Relaxed structures: Fm-3m TiC(100) on Fm-3m NbN(100)

5 cells of TiC(100) on 5 of NbN(100), with [03-1] along [01-3]; the film is strained by +1.8% and +1.8% in the plane and −0.7% along its normal. The learned potential PET-MAD placed the film on the substrate, for up to three pairs of terminations. DFT then relaxed up to 6 Å on each side of the interface, with the rest of the substrate held and the rest of the film rigid, and the same atoms of each slab alone.

The interface (30 C, 30 N, 30 Nb and 30 Ti atoms), relaxed in r2SCAN+rVV10:
120
Lattice="3.1143 6.2286 0 -6.2286 3.1143 0 0 0 38.4" pbc="T T F"
N -6.221 3.116 7.02
N -3.106 3.116 7.02
N 0.008 3.116 7.02
N -3.106 6.23 7.02
N 0.008 6.23 7.02
Nb -1.551 1.558 7.295
Nb -4.666 4.672 7.295
Nb -1.551 4.672 7.295
Nb 1.563 4.672 7.295
Nb -1.551 7.786 7.295
Nb 0.001 0.001 9.218
Nb -3.113 3.116 9.218
Nb 0.001 3.116 9.218
Nb -3.114 6.23 9.218
Nb 0.001 6.23 9.218
N -1.556 1.559 9.406
N -4.67 4.673 9.406
N -1.556 4.673 9.406
N 1.558 4.673 9.406
N -1.556 7.788 9.406
N 0 0 11.571
Nb -1.557 1.557 11.571
N -3.114 3.114 11.571
N 0 3.114 11.571
Nb -4.671 4.671 11.571
Nb -1.557 4.671 11.571
Nb 1.557 4.671 11.571
N -3.114 6.229 11.571
N 0 6.229 11.571
Nb -1.557 7.786 11.571
Nb -2.909 3.144 13.729
Nb -0.177 3.08 13.727
Nb -3.138 6.415 13.732
Nb -3.075 9.147 13.725
N -1.505 1.401 13.776
N 1.4 4.646 13.769
N -4.664 4.673 13.764
N -1.579 4.831 13.776
Nb -0.007 6.258 13.804
N -1.399 7.837 13.783
N -0.057 0.141 15.897
N -3.258 3.062 15.898
N 0.147 3.177 15.897
N -3.055 6.078 15.899
N 0.006 6.231 15.93
Nb -1.568 1.731 15.997
Nb -1.538 4.5 16.005
Nb 1.737 4.683 15.993
Nb -1.722 7.768 16.008
Nb -4.68 4.667 16.064
N -1.613 1.51 18.122
Nb -6.061 3.031 18.098
Nb -0.069 2.956 18.094
Nb -3.018 3.265 18.093
N -1.477 4.72 18.121
N 1.521 4.738 18.115
Nb -3.259 6.312 18.091
N -1.499 7.716 18.128
N -4.657 4.668 18.339
Nb 0.012 6.23 18.453
C 0.015 6.222 20.518
C -0.575 1.946 20.644
C -2.506 4.268 20.646
C -4.26 6.815 20.644
C -1.938 8.745 20.647
Ti -4.656 4.665 20.663
Ti -2.743 2.192 20.816
Ti -0.338 4.024 20.818
Ti 2.214 5.866 20.817
Ti -2.183 6.575 20.817
C -2.794 2.166 22.826
C -0.287 4.047 22.826
C -4.655 4.664 22.819
C 2.19 5.918 22.826
C -2.158 6.525 22.826
Ti -0.579 1.857 22.87
Ti -4.963 2.511 22.869
Ti -2.503 4.356 22.87
Ti 0.016 6.222 22.892
Ti -4.347 6.817 22.87
C -0.607 1.869 24.969
Ti -2.781 2.175 25.002
Ti -0.3 4.038 25.002
C -2.474 4.344 24.969
Ti -4.655 4.664 24.998
Ti 2.199 5.904 25.002
C 0.016 6.221 24.968
Ti -2.166 6.538 25.002
C -4.335 6.845 24.969
C -1.86 8.711 24.969
Ti -0.607 1.862 27.127
C -2.785 2.171 27.134
Ti -4.967 2.484 27.127
C -0.294 4.04 27.134
Ti -2.475 4.353 27.127
C -4.653 4.663 27.134
C 2.198 5.908 27.134
Ti 0.016 6.222 27.127
C -2.162 6.531 27.134
Ti -4.344 6.845 27.127
C -0.607 1.859 29.271
Ti -2.787 2.172 29.258
Ti -0.295 4.041 29.258
C -2.476 4.351 29.271
Ti -4.655 4.664 29.258
Ti 2.196 5.91 29.258
C 0.016 6.22 29.271
Ti -2.164 6.532 29.258
C -4.344 6.842 29.271
C -1.853 8.711 29.271
Ti -0.606 1.859 31.328
Ti -2.475 4.351 31.328
Ti 0.017 6.219 31.328
Ti -4.343 6.842 31.328
Ti -1.852 8.711 31.328
C -2.786 2.172 31.422
C -0.295 4.04 31.422
C -4.655 4.663 31.422
C 2.196 5.909 31.422
C -2.163 6.532 31.422

The strained slab of Fm-3m TiC(100) alone (30 C and 30 Ti atoms), relaxed in r2SCAN+rVV10:
60
Lattice="3.1143 6.2286 0 -6.2286 3.1143 0 0 0 24" pbc="T T F"
C -0.581 1.81 6.637
C -2.45 4.301 6.637
C 0.041 6.17 6.637
C -4.318 6.793 6.637
C -1.827 8.661 6.637
Ti -2.761 2.121 6.722
Ti -0.27 3.99 6.722
Ti -4.63 4.613 6.722
Ti 2.222 5.858 6.722
Ti -2.138 6.481 6.722
Ti -0.581 1.81 8.795
C -2.761 2.121 8.778
C -0.27 3.99 8.778
Ti -2.45 4.301 8.795
C -4.63 4.613 8.778
C 2.222 5.858 8.778
Ti 0.042 6.17 8.795
C -2.138 6.481 8.778
Ti -4.318 6.793 8.795
Ti -1.827 8.661 8.795
C -0.581 1.81 10.919
Ti -2.761 2.121 10.931
Ti -0.269 3.99 10.931
C -2.449 4.301 10.919
Ti -4.629 4.613 10.931
Ti 2.222 5.859 10.931
C 0.042 6.17 10.919
Ti -2.138 6.482 10.931
C -4.318 6.793 10.919
C -1.827 8.661 10.919
Ti -0.581 1.811 13.071
C -2.759 2.12 13.078
C -0.268 3.989 13.078
Ti -2.45 4.302 13.071
C -4.628 4.612 13.078
C 2.223 5.858 13.078
Ti 0.041 6.171 13.071
C -2.137 6.48 13.078
Ti -4.318 6.794 13.071
Ti -1.827 8.662 13.071
C -0.581 1.809 15.215
Ti -2.761 2.122 15.203
Ti -0.27 3.99 15.203
C -2.45 4.3 15.215
Ti -4.63 4.613 15.203
Ti 2.222 5.859 15.203
C 0.041 6.169 15.215
Ti -2.138 6.482 15.203
C -4.319 6.792 15.215
C -1.827 8.66 15.215
Ti -0.581 1.809 17.273
Ti -2.449 4.3 17.273
Ti 0.042 6.168 17.273
Ti -4.318 6.791 17.273
Ti -1.827 8.66 17.273
C -2.761 2.121 17.366
C -0.27 3.99 17.366
C -4.629 4.612 17.366
C 2.222 5.858 17.366
C -2.138 6.481 17.366
